Relaxed structures: R-3m Sb(0001) on P-3m1 CaMg2Bi2(0001)

9 cells of Sb(0001) on 7 of CaMg2Bi2(0001), with [11-20] along [5-4-10]; the film is strained by −3.6% and −3.6% in the plane and +5.0% along its normal. The learned potential PET-MAD placed the film on the substrate, for up to three pairs of terminations. DFT then relaxed up to 6 Å on each side of the interface, with the rest of the substrate held and the rest of the film rigid, and the same atoms of each slab alone.

The interface (Bi42Ca21Mg42Sb72), relaxed in r2SCAN+rVV10:
177
Lattice="-2.367 12.2996 0 -9.4682 -8.1997 0 0 0 50.4" pbc="T T F"
Mg -9.469 -2.73 6.734
Mg -4.735 -2.73 6.734
Mg -7.102 1.37 6.734
Mg -2.368 1.37 6.734
Mg -9.469 5.47 6.734
Mg -4.735 5.47 6.734
Mg -2.368 9.57 6.734
Bi -9.467 -5.464 7.354
Bi -7.1 -1.364 7.354
Bi -2.366 -1.364 7.354
Bi -9.467 2.736 7.354
Bi -4.733 2.736 7.354
Bi -7.1 6.836 7.354
Bi -2.366 6.836 7.354
Ca -7.096 -4.098 9.322
Ca -9.463 0.002 9.322
Ca -4.729 0.002 9.322
Ca -11.83 4.101 9.322
Ca -7.096 4.101 9.322
Ca -2.362 4.101 9.322
Ca -4.729 8.201 9.322
Bi -9.468 -2.733 11.182
Bi -4.734 -2.733 11.182
Bi -7.101 1.367 11.182
Bi -2.367 1.367 11.182
Bi -9.468 5.467 11.182
Bi -4.734 5.466 11.182
Bi -2.367 9.566 11.182
Mg -9.468 -5.466 12.175
Mg -7.101 -1.367 12.175
Mg -2.367 -1.367 12.175
Mg -9.468 2.733 12.175
Mg -4.734 2.733 12.175
Mg -7.101 6.833 12.175
Mg -2.367 6.833 12.175
Mg -9.468 -2.733 14.144
Mg -4.734 -2.733 14.144
Mg -7.101 1.367 14.144
Mg -2.367 1.367 14.144
Mg -9.468 5.467 14.144
Mg -4.734 5.466 14.144
Mg -2.367 9.566 14.144
Bi -9.468 -5.466 15.137
Bi -7.101 -1.367 15.137
Bi -2.367 -1.367 15.137
Bi -9.468 2.733 15.137
Bi -4.734 2.733 15.137
Bi -7.101 6.833 15.137
Bi -2.367 6.833 15.137
Ca -7.101 -4.1 16.985
Ca -9.468 0 16.985
Ca -4.734 0 16.985
Ca 0 0 16.985
Ca -7.101 4.1 16.985
Ca -2.367 4.1 16.985
Ca -4.734 8.2 16.985
Bi -9.468 -2.733 18.833
Bi -4.734 -2.733 18.833
Bi -7.101 1.367 18.833
Bi -2.367 1.367 18.833
Bi -9.468 5.467 18.833
Bi -4.734 5.466 18.833
Bi -2.367 9.566 18.833
Mg -9.468 -5.466 19.826
Mg -7.101 -1.367 19.826
Mg -2.367 -1.367 19.826
Mg -9.468 2.733 19.826
Mg -4.734 2.733 19.826
Mg -7.101 6.833 19.826
Mg -2.367 6.833 19.826
Mg -9.468 -2.733 21.795
Mg -4.734 -2.733 21.795
Mg -7.101 1.367 21.795
Mg -2.367 1.367 21.795
Mg -9.468 5.467 21.795
Mg -4.734 5.466 21.795
Mg -2.367 9.566 21.795
Bi -9.466 -5.47 22.787
Bi -7.106 -1.368 22.787
Bi -2.365 -1.368 22.797
Bi -9.47 2.732 22.797
Bi -4.734 2.733 22.783
Bi -7.1 6.836 22.788
Bi -2.366 6.834 22.795
Ca -7.105 -4.101 24.622
Ca -9.471 -0.014 24.65
Ca -4.749 -0.009 24.625
Ca -7.103 4.114 24.627
Ca -2.353 4.094 24.626
Ca -4.742 8.205 24.647
Ca -11.824 4.106 24.65
Bi -2.392 1.348 26.473
Bi -7.11 1.391 26.481
Bi -4.707 5.459 26.474
Bi -9.432 -2.771 26.581
Bi -4.787 -2.754 26.562
Bi -9.462 5.521 26.573
Bi -2.369 9.567 26.568
Mg -4.737 2.735 27.289
Mg -9.512 -5.513 27.41
Mg -2.425 -1.361 27.37
Mg -7.123 -1.316 27.394
Mg -9.441 2.778 27.364
Mg -7.042 6.821 27.39
Mg -2.349 6.79 27.374
Sb -7.154 -4.104 29.884
Sb -3.88 -1.323 30.115
Sb -8 -0.029 30.106
Sb -0.784 1.331 30.113
Sb -8.748 3.981 30.119
Sb -1.734 5.526 30.106
Sb -5.58 6.89 30.124
Sb -4.791 2.73 30.21
Sb -2.436 9.562 30.216
Sb -9.475 -4.504 31.58
Sb -6.344 -1.869 31.569
Sb -8.014 6.388 31.58
Sb -3.148 0.95 31.726
Sb -7.16 2.209 31.728
Sb -4.059 5.043 31.725
Sb -10.324 -0.491 31.778
Sb -11.063 3.642 31.797
Sb -4.811 9.137 31.798
Sb -7.947 -6.352 34.104
Sb -4.786 -3.637 34.111
Sb -8.72 -2.259 34.106
Sb -1.623 -0.897 34.122
Sb -5.564 0.462 34.111
Sb -9.522 1.843 34.119
Sb -2.407 3.216 34.115
Sb -6.372 4.572 34.113
Sb -3.2 7.309 34.124
Sb -7.146 -4.074 35.693
Sb -3.99 -1.341 35.693
Sb -7.935 0.026 35.693
Sb -0.834 1.392 35.693
Sb -4.779 2.759 35.693
Sb -8.725 4.126 35.693
Sb -1.623 5.492 35.693
Sb -5.568 6.859 35.693
Sb -2.412 9.592 35.693
Sb -9.514 -4.53 38.067
Sb -6.357 -1.796 38.067
Sb -10.302 -0.43 38.067
Sb -3.201 0.937 38.067
Sb -7.146 2.303 38.067
Sb -11.091 3.67 38.067
Sb -3.99 5.037 38.067
Sb -7.935 6.403 38.067
Sb -4.779 9.137 38.067
Sb -7.938 -6.355 39.641
Sb -4.782 -3.622 39.641
Sb -8.727 -2.255 39.641
Sb -1.626 -0.889 39.641
Sb -5.571 0.478 39.641
Sb -9.516 1.845 39.641
Sb -2.415 3.211 39.641
Sb -6.36 4.578 39.641
Sb -3.204 7.311 39.641
Sb -7.15 -4.07 42.086
Sb -3.994 -1.337 42.086
Sb -7.939 0.03 42.086
Sb -0.838 1.396 42.086
Sb -4.783 2.763 42.086
Sb -8.728 4.13 42.086
Sb -1.627 5.496 42.086
Sb -5.572 6.863 42.086
Sb -2.416 9.596 42.086
Sb -9.518 -4.528 43.663
Sb -6.362 -1.795 43.663
Sb -10.307 -0.428 43.663
Sb -3.206 0.938 43.663
Sb -7.151 2.305 43.663
Sb -11.096 3.672 43.663
Sb -3.995 5.038 43.663
Sb -7.94 6.405 43.663
Sb -4.784 9.138 43.663

The strained slab of R-3m Sb(0001) alone (Sb72), relaxed in r2SCAN+rVV10:
72
Lattice="-2.367 12.2996 0 -9.4682 -8.1997 0 0 0 26.88" pbc="T T F"
Sb -7.155 -4.091 6.659
Sb -3.999 -1.357 6.661
Sb -7.944 0.008 6.66
Sb -0.842 1.377 6.661
Sb -4.787 2.741 6.659
Sb -8.732 4.108 6.659
Sb -1.632 5.476 6.662
Sb -5.577 6.842 6.66
Sb -2.421 9.579 6.659
Sb -9.52 -4.544 8.238
Sb -6.365 -1.81 8.236
Sb -10.309 -0.443 8.237
Sb -3.207 0.922 8.238
Sb -7.152 2.288 8.237
Sb -11.098 3.656 8.238
Sb -3.997 5.02 8.238
Sb -7.942 6.388 8.237
Sb -4.785 9.122 8.238
Sb -7.944 -6.369 10.681
Sb -4.788 -3.635 10.68
Sb -8.733 -2.269 10.68
Sb -1.632 -0.902 10.681
Sb -5.577 0.464 10.681
Sb -9.523 1.831 10.681
Sb -2.421 3.197 10.681
Sb -6.367 4.564 10.68
Sb -3.209 7.298 10.68
Sb -7.155 -4.091 12.251
Sb -3.999 -1.358 12.251
Sb -7.944 0.009 12.251
Sb -0.843 1.375 12.251
Sb -4.788 2.742 12.251
Sb -8.733 4.109 12.251
Sb -1.632 5.475 12.251
Sb -5.577 6.842 12.251
Sb -2.421 9.575 12.251
Sb -9.522 -4.547 14.625
Sb -6.366 -1.814 14.625
Sb -10.311 -0.447 14.625
Sb -3.21 0.92 14.625
Sb -7.155 2.286 14.625
Sb -11.1 3.653 14.625
Sb -3.999 5.02 14.625
Sb -7.944 6.386 14.625
Sb -4.788 9.119 14.625
Sb -7.947 -6.372 16.199
Sb -4.791 -3.639 16.199
Sb -8.736 -2.272 16.199
Sb -1.635 -0.906 16.199
Sb -5.58 0.461 16.199
Sb -9.525 1.828 16.199
Sb -2.424 3.194 16.199
Sb -6.369 4.561 16.199
Sb -3.213 7.294 16.199
Sb -7.159 -4.087 18.644
Sb -4.003 -1.354 18.644
Sb -7.948 0.013 18.644
Sb -0.846 1.379 18.644
Sb -4.792 2.746 18.644
Sb -8.737 4.113 18.644
Sb -1.635 5.479 18.644
Sb -5.58 6.846 18.644
Sb -2.424 9.579 18.644
Sb -9.527 -4.545 20.221
Sb -6.371 -1.812 20.221
Sb -10.316 -0.445 20.221
Sb -3.215 0.921 20.221
Sb -7.16 2.288 20.221
Sb -11.105 3.655 20.221
Sb -4.004 5.021 20.221
Sb -7.949 6.388 20.221
Sb -4.793 9.121 20.221
